Relaxed structures: P63/mmc PtSb(10-11) on Fm-3m TiC(100)

1 cell of PtSb(10-11) on 3 of TiC(100), with [1-210] along [001]; the film is strained by +4.0% and −1.6% in the plane and −0.8% along its normal. The learned potential PET-MAD placed the film on the substrate, for up to three pairs of terminations. DFT then relaxed up to 6 Å on each side of the interface, with the rest of the substrate held and the rest of the film rigid, and the same atoms of each slab alone.

The interface (18 C, 8 Pt, 8 Sb and 18 Ti atoms), relaxed in r2SCAN+rVV10:
52
Lattice="3.0589 3.0589 0 -6.1178 3.0589 0 0 0 38.4" pbc="T T F"
C -0.001 0 7.634
C -3.06 3.059 7.634
C -0.001 3.059 7.634
Ti -1.531 1.53 7.735
Ti 1.528 1.53 7.735
Ti -1.531 4.589 7.735
Ti -0.001 0.002 9.824
C -1.531 1.529 9.807
C 1.528 1.529 9.807
Ti -3.06 3.061 9.824
Ti -0.001 3.061 9.824
C -1.531 4.588 9.807
Ti -1.53 1.532 11.968
Ti 1.528 1.532 11.968
C -3.059 3.058 11.96
C 0 3.058 11.96
C 3.059 3.058 11.96
Ti -1.53 4.591 11.968
Ti -0.002 0.002 14.123
C -1.529 1.53 14.129
C 1.528 1.531 14.127
Ti -3.063 3.064 14.129
Ti 0.001 3.058 14.125
C -1.532 4.592 14.133
C -0.002 0.002 16.302
Ti -1.535 1.535 16.266
Ti 1.528 1.532 16.279
C -3.062 3.062 16.298
C -0.004 3.063 16.284
Ti -1.533 4.593 16.269
Ti -0.007 0.008 18.382
C -1.547 1.548 18.431
C 1.516 1.542 18.402
Ti -3.035 3.036 18.409
Ti -0.025 3.084 18.378
C -1.522 4.582 18.453
Pt 1.512 1.548 20.417
Sb -0.252 3.312 21.413
Pt -2.955 2.951 21.784
Sb -2.656 5.713 21.836
Pt -1.301 1.313 23.167
Sb -3.029 3.025 24.47
Pt -2.734 5.771 24.608
Sb 0.613 2.442 24.824
Pt -1.115 4.185 26.116
Sb -2.811 5.877 27.448
Pt 0.52 2.55 27.63
Sb -2.249 2.26 27.777
Pt -3.964 3.963 29.119
Pt -2.219 2.213 30.379
Sb 0.418 2.637 30.398
Sb -1.902 4.96 30.773

The strained slab of P63/mmc PtSb(10-11) alone (8 Pt and 8 Sb atoms), relaxed in r2SCAN+rVV10:
16
Lattice="3.0589 3.0589 0 -6.1178 3.0589 0 0 0 23.04" pbc="T T F"
Pt 1.18 1.487 6.548
Sb -0.63 3.181 6.965
Pt -3.198 2.645 7.516
Sb -2.827 5.481 7.599
Pt -1.209 1.459 9.014
Sb -3.042 2.981 10.187
Pt -2.728 5.709 10.293
Sb 0.662 2.48 10.572
Pt -1.111 4.177 11.846
Sb -2.807 5.869 13.178
Pt 0.523 2.542 13.36
Sb -2.245 2.252 13.507
Pt -3.96 3.955 14.849
Pt -2.215 2.204 16.109
Sb 0.422 2.628 16.128
Sb -1.898 4.952 16.503

The interface (18 C, 8 Pt, 8 Sb and 18 Ti atoms), relaxed in r2SCAN+rVV10:
52
Lattice="3.0589 3.0589 0 -6.1178 3.0589 0 0 0 36" pbc="T T F"
C -0.001 0 6.553
C -3.06 3.059 6.553
C -0.001 3.059 6.553
Ti -1.531 1.53 6.654
Ti 1.528 1.53 6.654
Ti -1.531 4.589 6.654
Ti -0.001 0.002 8.743
C -1.531 1.529 8.726
C 1.528 1.529 8.726
Ti -3.06 3.061 8.743
Ti -0.001 3.061 8.743
C -1.531 4.588 8.726
Ti -1.53 1.532 10.887
Ti 1.528 1.532 10.887
C -3.059 3.058 10.879
C 0 3.058 10.879
C 3.059 3.058 10.879
Ti -1.53 4.591 10.887
Ti -3.056 3.056 13.032
Ti 0.001 3.057 13.025
C -1.528 4.587 13.046
Ti -3.057 6.116 13.03
C -1.528 1.528 13.057
C -4.588 4.588 13.058
Ti -1.524 1.522 15.154
C -3.056 3.056 15.204
C 0.007 3.052 15.228
Ti -4.585 4.586 15.161
Ti -1.53 4.588 15.179
C -3.057 6.115 15.233
Ti -3.056 3.055 17.247
Ti 0.003 3.057 17.244
C -1.522 4.581 17.314
Ti -3.043 6.101 17.285
C -1.52 1.519 17.42
C 1.525 1.533 17.441
Pt -1.631 4.672 19.455
Sb -1.797 1.795 19.565
Sb -4.305 4.288 19.718
Pt 0.152 2.91 20.995
Sb -1.604 4.657 22.279
Pt -4.43 4.417 22.661
Sb -1.006 1.001 22.844
Pt -2.726 2.737 23.95
Sb -4.472 4.482 25.356
Pt -1.136 1.149 25.581
Sb -0.849 3.922 25.739
Pt -2.546 5.607 27.006
Sb -1.232 1.253 28.305
Pt -0.918 4.011 28.471
Sb -3.546 3.576 28.877
Pt 0.839 2.236 29.467

The strained slab of P63/mmc PtSb(10-11) alone (8 Pt and 8 Sb atoms), relaxed in r2SCAN+rVV10:
16
Lattice="3.0589 3.0589 0 -6.1178 3.0589 0 0 0 24" pbc="T T F"
Sb -1.942 1.942 6.995
Sb -4.252 4.247 7.324
Pt -1.611 4.663 7.424
Pt 0.166 2.913 8.643
Sb -1.533 4.581 10.03
Pt -4.296 4.281 10.09
Sb -0.957 0.965 10.288
Pt -2.687 2.687 11.651
Sb -4.412 4.411 12.91
Pt -1.076 1.079 13.135
Sb -0.789 3.851 13.293
Pt -2.486 5.536 14.56
Sb -1.171 1.183 15.859
Pt -0.858 3.94 16.025
Sb -3.486 3.506 16.431
Pt 0.899 2.166 17.021
